Relaxed crystal structures

WAg8Ge7Si8P24 (Cm), relaxed in r2SCAN:
{"group": "Cm", "cell": {"a": 11.23, "b": 14.988, "c": 12.758, "beta": 115.89}, "sites": [["W", "2a", 0, 0, 0], ["Ag", "2a", 0.1603, 0, 0.3238], ["Ag", "2a", 0.6559, 0, 0.3236], ["Ag", "4b", 0.1592, 0.1213, 0.8278], ["Ag", "4b", 0.1627, 0.2448, 0.3284], ["Ag", "4b", 0.1632, 0.3741, 0.8295], ["Ge", "2a", 0.4928, 0, 0.9941], ["Ge", "4b", 0.4887, 0.2514, 0.9949], ["Ge", "4b", 0.493, 0.3749, 0.4932], ["Ge", "4b", 0.4951, 0.1253, 0.4947], ["Si", "2a", 0.3298, 0, 0.6632], ["Si", "2a", 0.8262, 0, 0.6569], ["Si", "4b", 0.3243, 0.3737, 0.1603], ["Si", "4b", 0.331, 0.2497, 0.665], ["Si", "4b", 0.3327, 0.1265, 0.1656], ["P", "2a", 0.006, 0, 0.8247], ["P", "2a", 0.213, 0, 0.1552], ["P", "2a", 0.3711, 0, 0.5036], ["P", "2a", 0.5157, 0, 0.824], ["P", "2a", 0.7033, 0, 0.1526], ["P", "2a", 0.8682, 0, 0.4997], ["P", "4b", 0.0119, 0.1235, 0.3222], ["P", "4b", 0.0172, 0.249, 0.8257], ["P", "4b", 0.0202, 0.3716, 0.3259], ["P", "4b", 0.2033, 0.2485, 0.154], ["P", "4b", 0.2046, 0.1245, 0.6545], ["P", "4b", 0.2058, 0.3748, 0.6549], ["P", "4b", 0.3725, 0.1242, 0.0055], ["P", "4b", 0.372, 0.2495, 0.506], ["P", "4b", 0.3753, 0.3798, 0.0084]]}

TaAg8Ge7Si8P24 (Cm), relaxed in r2SCAN:
{"group": "Cm", "cell": {"a": 11.229, "b": 15.049, "c": 12.765, "beta": 115.82}, "sites": [["Ta", "2a", 0, 0, 0], ["Ag", "2a", 0.1641, 0, 0.3239], ["Ag", "2a", 0.6591, 0, 0.3224], ["Ag", "4b", 0.1637, 0.1212, 0.8281], ["Ag", "4b", 0.1651, 0.3745, 0.8275], ["Ag", "4b", 0.167, 0.2449, 0.3295], ["Ge", "2a", 0.4968, 0, 0.9936], ["Ge", "4b", 0.4949, 0.2489, 0.9942], ["Ge", "4b", 0.4961, 0.375, 0.4928], ["Ge", "4b", 0.4982, 0.1252, 0.4942], ["Si", "2a", 0.333, 0, 0.663], ["Si", "2a", 0.8288, 0, 0.6553], ["Si", "4b", 0.3284, 0.373, 0.1623], ["Si", "4b", 0.3339, 0.2495, 0.6646], ["Si", "4b", 0.3384, 0.1266, 0.1669], ["P", "2a", 0.0076, 0, 0.8206], ["P", "2a", 0.2213, 0, 0.158], ["P", "2a", 0.3748, 0, 0.5039], ["P", "2a", 0.5186, 0, 0.8235], ["P", "2a", 0.7071, 0, 0.152], ["P", "2a", 0.871, 0, 0.4983], ["P", "4b", 0.0158, 0.1235, 0.3224], ["P", "4b", 0.0205, 0.2487, 0.8245], ["P", "4b", 0.0246, 0.3715, 0.3266], ["P", "4b", 0.207, 0.2483, 0.1553], ["P", "4b", 0.2078, 0.1244, 0.654], ["P", "4b", 0.2089, 0.3749, 0.6539], ["P", "4b", 0.375, 0.3724, 0.0079], ["P", "4b", 0.3759, 0.1238, 0.0056], ["P", "4b", 0.3761, 0.2495, 0.5062]]}

IrAg8Ge8Si7P24 (Cm), relaxed in r2SCAN:
{"group": "Cm", "cell": {"a": 11.311, "b": 14.903, "c": 12.727, "beta": 115.97}, "sites": [["Ir", "2a", 0, 0, 0], ["Ag", "2a", 0.1487, 0, 0.3258], ["Ag", "2a", 0.6541, 0, 0.3325], ["Ag", "4b", 0.1507, 0.3766, 0.8288], ["Ag", "4b", 0.1573, 0.1308, 0.8314], ["Ag", "4b", 0.157, 0.245, 0.3345], ["Ge", "2a", 0.3172, 0, 0.6636], ["Ge", "2a", 0.8215, 0, 0.6707], ["Ge", "4b", 0.3201, 0.3781, 0.1644], ["Ge", "4b", 0.3209, 0.251, 0.6645], ["Ge", "4b", 0.3253, 0.129, 0.1615], ["Si", "2a", 0.4844, 0, 0.9952], ["Si", "4b", 0.4835, 0.3752, 0.4955], ["Si", "4b", 0.4853, 0.1245, 0.495], ["Si", "4b", 0.493, 0.2523, 0.9987], ["P", "2a", 0.1072, 0, 0.5008], ["P", "2a", 0.2962, 0, 0.8348], ["P", "2a", 0.4433, 0, 0.1537], ["P", "2a", 0.6116, 0, 0.5072], ["P", "2a", 0.807, 0, 0.8511], ["P", "2a", 0.941, 0, 0.1447], ["P", "4b", 0.1073, 0.3755, 0.0044], ["P", "4b", 0.1088, 0.2499, 0.5055], ["P", "4b", 0.1172, 0.1261, 0.0067], ["P", "4b", 0.2969, 0.373, 0.3353], ["P", "4b", 0.3023, 0.1225, 0.3326], ["P", "4b", 0.3029, 0.2558, 0.8367], ["P", "4b", 0.4399, 0.1246, 0.652], ["P", "4b", 0.4443, 0.3757, 0.6557], ["P", "4b", 0.4483, 0.2551, 0.1561]]}

TcAg8Ge7Si8P24 (Cm), relaxed in r2SCAN:
{"group": "Cm", "cell": {"a": 11.225, "b": 14.938, "c": 12.745, "beta": 115.84}, "sites": [["Tc", "2a", 0, 0, 0], ["Ag", "2a", 0.1646, 0, 0.324], ["Ag", "2a", 0.6621, 0, 0.3265], ["Ag", "4b", 0.1622, 0.1217, 0.8295], ["Ag", "4b", 0.1664, 0.2462, 0.33], ["Ag", "4b", 0.1688, 0.3739, 0.8326], ["Ge", "2a", 0.4976, 0, 0.9956], ["Ge", "4b", 0.4939, 0.2508, 0.9968], ["Ge", "4b", 0.4974, 0.375, 0.4958], ["Ge", "4b", 0.499, 0.125, 0.4961], ["Si", "2a", 0.3341, 0, 0.665], ["Si", "2a", 0.8323, 0, 0.662], ["Si", "4b", 0.3308, 0.3734, 0.1621], ["Si", "4b", 0.3337, 0.1244, 0.1662], ["Si", "4b", 0.3345, 0.2497, 0.6668], ["P", "2a", 0.0126, 0, 0.8308], ["P", "2a", 0.206, 0, 0.1492], ["P", "2a", 0.3742, 0, 0.5046], ["P", "2a", 0.5207, 0, 0.8255], ["P", "2a", 0.7088, 0, 0.1546], ["P", "2a", 0.8732, 0, 0.5036], ["P", "4b", 0.0172, 0.1238, 0.3249], ["P", "4b", 0.0206, 0.2498, 0.8272], ["P", "4b", 0.0222, 0.3726, 0.3262], ["P", "4b", 0.2077, 0.2489, 0.1556], ["P", "4b", 0.2085, 0.1244, 0.6568], ["P", "4b", 0.2096, 0.3749, 0.6568], ["P", "4b", 0.3759, 0.1243, 0.0069], ["P", "4b", 0.3759, 0.2495, 0.5077], ["P", "4b", 0.3809, 0.3791, 0.0092]]}

WAg8Ge7Si8P24 (Cm), relaxed in r2SCANh:
{"group": "Cm", "cell": {"a": 11.216, "b": 14.955, "c": 12.738, "beta": 115.91}, "sites": [["W", "2a", 0, 0, 0], ["Ag", "2a", 0.16, 0, 0.3235], ["Ag", "2a", 0.6558, 0, 0.3232], ["Ag", "4b", 0.1588, 0.121, 0.8277], ["Ag", "4b", 0.1627, 0.2448, 0.3284], ["Ag", "4b", 0.1632, 0.3742, 0.8295], ["Ge", "2a", 0.4926, 0, 0.9939], ["Ge", "4b", 0.4886, 0.2512, 0.9947], ["Ge", "4b", 0.4923, 0.3748, 0.4928], ["Ge", "4b", 0.4942, 0.1254, 0.4941], ["Si", "2a", 0.329, 0, 0.6629], ["Si", "2a", 0.8247, 0, 0.656], ["Si", "4b", 0.3241, 0.3737, 0.1605], ["Si", "4b", 0.3303, 0.2496, 0.6647], ["Si", "4b", 0.3327, 0.1267, 0.1655], ["P", "2a", 0.0039, 0, 0.8242], ["P", "2a", 0.2137, 0, 0.1555], ["P", "2a", 0.3712, 0, 0.5039], ["P", "2a", 0.5146, 0, 0.8239], ["P", "2a", 0.7027, 0, 0.1518], ["P", "2a", 0.8684, 0, 0.4998], ["P", "4b", 0.0109, 0.1236, 0.3223], ["P", "4b", 0.0163, 0.2488, 0.8257], ["P", "4b", 0.0194, 0.3716, 0.3259], ["P", "4b", 0.2026, 0.2487, 0.1532], ["P", "4b", 0.2037, 0.1245, 0.6536], ["P", "4b", 0.2048, 0.3747, 0.6538], ["P", "4b", 0.3723, 0.2495, 0.5063], ["P", "4b", 0.3728, 0.1242, 0.0058], ["P", "4b", 0.3761, 0.3793, 0.0092]]}

MoAg8Ge7Si8P24 (Cm), relaxed in r2SCAN:
{"group": "Cm", "cell": {"a": 11.235, "b": 14.961, "c": 12.764, "beta": 115.84}, "sites": [["Mo", "2a", 0, 0, 0], ["Ag", "2a", 0.1606, 0, 0.3257], ["Ag", "2a", 0.6556, 0, 0.3244], ["Ag", "4b", 0.1587, 0.1217, 0.8291], ["Ag", "4b", 0.1627, 0.2449, 0.3298], ["Ag", "4b", 0.1631, 0.3741, 0.8307], ["Ge", "2a", 0.4927, 0, 0.9954], ["Ge", "4b", 0.4886, 0.2515, 0.9966], ["Ge", "4b", 0.4928, 0.3749, 0.4944], ["Ge", "4b", 0.495, 0.1253, 0.496], ["Si", "2a", 0.3296, 0, 0.6646], ["Si", "2a", 0.8265, 0, 0.6579], ["Si", "4b", 0.3244, 0.3734, 0.161], ["Si", "4b", 0.3306, 0.2497, 0.6662], ["Si", "4b", 0.3323, 0.1258, 0.1668], ["P", "2a", 0.0061, 0, 0.8245], ["P", "2a", 0.2127, 0, 0.157], ["P", "2a", 0.371, 0, 0.5052], ["P", "2a", 0.5155, 0, 0.8252], ["P", "2a", 0.7033, 0, 0.1536], ["P", "2a", 0.8677, 0, 0.5002], ["P", "4b", 0.0117, 0.1235, 0.3232], ["P", "4b", 0.0165, 0.2494, 0.8271], ["P", "4b", 0.0199, 0.3715, 0.3272], ["P", "4b", 0.2032, 0.2484, 0.1554], ["P", "4b", 0.2042, 0.1246, 0.6557], ["P", "4b", 0.2055, 0.375, 0.6559], ["P", "4b", 0.372, 0.1243, 0.0067], ["P", "4b", 0.3718, 0.2495, 0.5073], ["P", "4b", 0.3747, 0.3794, 0.0091]]}

RhAg8Ge8Si7P24 (Cm), relaxed in r2SCAN:
{"group": "Cm", "cell": {"a": 11.346, "b": 14.855, "c": 12.752, "beta": 116.41}, "sites": [["Rh", "2a", 0, 0, 0], ["Ag", "2a", 0.1411, 0, 0.3095], ["Ag", "2a", 0.6511, 0, 0.3236], ["Ag", "4b", 0.1496, 0.3801, 0.8188], ["Ag", "4b", 0.1522, 0.2422, 0.3236], ["Ag", "4b", 0.1567, 0.1324, 0.8198], ["Ge", "2a", 0.3133, 0, 0.6514], ["Ge", "2a", 0.8226, 0, 0.6637], ["Ge", "4b", 0.3127, 0.3769, 0.1548], ["Ge", "4b", 0.3188, 0.2516, 0.6532], ["Ge", "4b", 0.3204, 0.1289, 0.1483], ["Si", "2a", 0.4799, 0, 0.984], ["Si", "4b", 0.48, 0.3751, 0.4844], ["Si", "4b", 0.4825, 0.1243, 0.4845], ["Si", "4b", 0.49, 0.254, 0.9877], ["P", "2a", 0.1029, 0, 0.4873], ["P", "2a", 0.2915, 0, 0.822], ["P", "2a", 0.4402, 0, 0.1427], ["P", "2a", 0.6105, 0, 0.4994], ["P", "2a", 0.813, 0, 0.8469], ["P", "2a", 0.9271, 0, 0.1347], ["P", "4b", 0.1017, 0.3751, 0.9923], ["P", "4b", 0.1054, 0.2497, 0.4945], ["P", "4b", 0.1132, 0.126, 0.9919], ["P", "4b", 0.2909, 0.3713, 0.3256], ["P", "4b", 0.2993, 0.1214, 0.3205], ["P", "4b", 0.3, 0.2581, 0.8245], ["P", "4b", 0.4373, 0.1245, 0.6413], ["P", "4b", 0.4433, 0.2556, 0.1443], ["P", "4b", 0.4427, 0.3758, 0.6448]]}

NbAg8Ge7Si8P24 (Cm), relaxed in r2SCAN:
{"group": "Cm", "cell": {"a": 11.254, "b": 14.997, "c": 12.78, "beta": 115.78}, "sites": [["Nb", "2a", 0, 0, 0], ["Ag", "2a", 0.1628, 0, 0.3274], ["Ag", "2a", 0.6566, 0, 0.3244], ["Ag", "4b", 0.1626, 0.1227, 0.8311], ["Ag", "4b", 0.1627, 0.374, 0.8301], ["Ag", "4b", 0.1661, 0.2444, 0.3331], ["Ge", "2a", 0.4952, 0, 0.9966], ["Ge", "4b", 0.4928, 0.2495, 0.9983], ["Ge", "4b", 0.4946, 0.3751, 0.4956], ["Ge", "4b", 0.4971, 0.1251, 0.4975], ["Si", "2a", 0.3313, 0, 0.6658], ["Si", "2a", 0.8278, 0, 0.6571], ["Si", "4b", 0.3265, 0.3724, 0.1645], ["Si", "4b", 0.3319, 0.2499, 0.6674], ["Si", "4b", 0.3371, 0.1256, 0.1704], ["P", "2a", 0.0082, 0, 0.8188], ["P", "2a", 0.2198, 0, 0.1614], ["P", "2a", 0.3732, 0, 0.5069], ["P", "2a", 0.5168, 0, 0.8262], ["P", "2a", 0.7054, 0, 0.1545], ["P", "2a", 0.8683, 0, 0.4994], ["P", "4b", 0.0137, 0.1235, 0.3249], ["P", "4b", 0.0175, 0.2489, 0.828], ["P", "4b", 0.0237, 0.3709, 0.3299], ["P", "4b", 0.2053, 0.2476, 0.1586], ["P", "4b", 0.2061, 0.1247, 0.6567], ["P", "4b", 0.2071, 0.3753, 0.6569], ["P", "4b", 0.3714, 0.3723, 0.0099], ["P", "4b", 0.3743, 0.1239, 0.0089], ["P", "4b", 0.3748, 0.2494, 0.5095]]}

PdAg8Ge7Si8P24 (Cm), relaxed in r2SCAN:
{"group": "Cm", "cell": {"a": 11.367, "b": 14.75, "c": 12.748, "beta": 116.13}, "sites": [["Pd", "2a", 0, 0, 0], ["Ag", "2a", 0.162, 0, 0.3021], ["Ag", "2a", 0.6652, 0, 0.3154], ["Ag", "4b", 0.1584, 0.3678, 0.814], ["Ag", "4b", 0.1632, 0.1155, 0.8119], ["Ag", "4b", 0.1672, 0.2414, 0.3174], ["Ge", "2a", 0.4987, 0, 0.9803], ["Ge", "4b", 0.0004, 0.3755, 0.4813], ["Ge", "4b", 0.4932, 0.2566, 0.9847], ["Ge", "4b", 0.4976, 0.3756, 0.4812], ["Si", "2a", 0.335, 0, 0.6473], ["Si", "2a", 0.8384, 0, 0.6573], ["Si", "4b", 0.3245, 0.3712, 0.1437], ["Si", "4b", 0.3329, 0.2519, 0.6504], ["Si", "4b", 0.3394, 0.1227, 0.1512], ["P", "2a", 0.0169, 0, 0.83], ["P", "2a", 0.2181, 0, 0.1353], ["P", "2a", 0.3728, 0, 0.486], ["P", "2a", 0.5209, 0, 0.8087], ["P", "2a", 0.7069, 0, 0.1404], ["P", "2a", 0.8754, 0, 0.495], ["P", "4b", 0.0122, 0.1216, 0.3074], ["P", "4b", 0.0174, 0.2408, 0.8127], ["P", "4b", 0.0268, 0.3703, 0.313], ["P", "4b", 0.2076, 0.2443, 0.143], ["P", "4b", 0.209, 0.3758, 0.6435], ["P", "4b", 0.2106, 0.1247, 0.64], ["P", "4b", 0.3675, 0.3775, 0.9904], ["P", "4b", 0.3784, 0.1257, 0.9904], ["P", "4b", 0.3777, 0.2494, 0.4934]]}
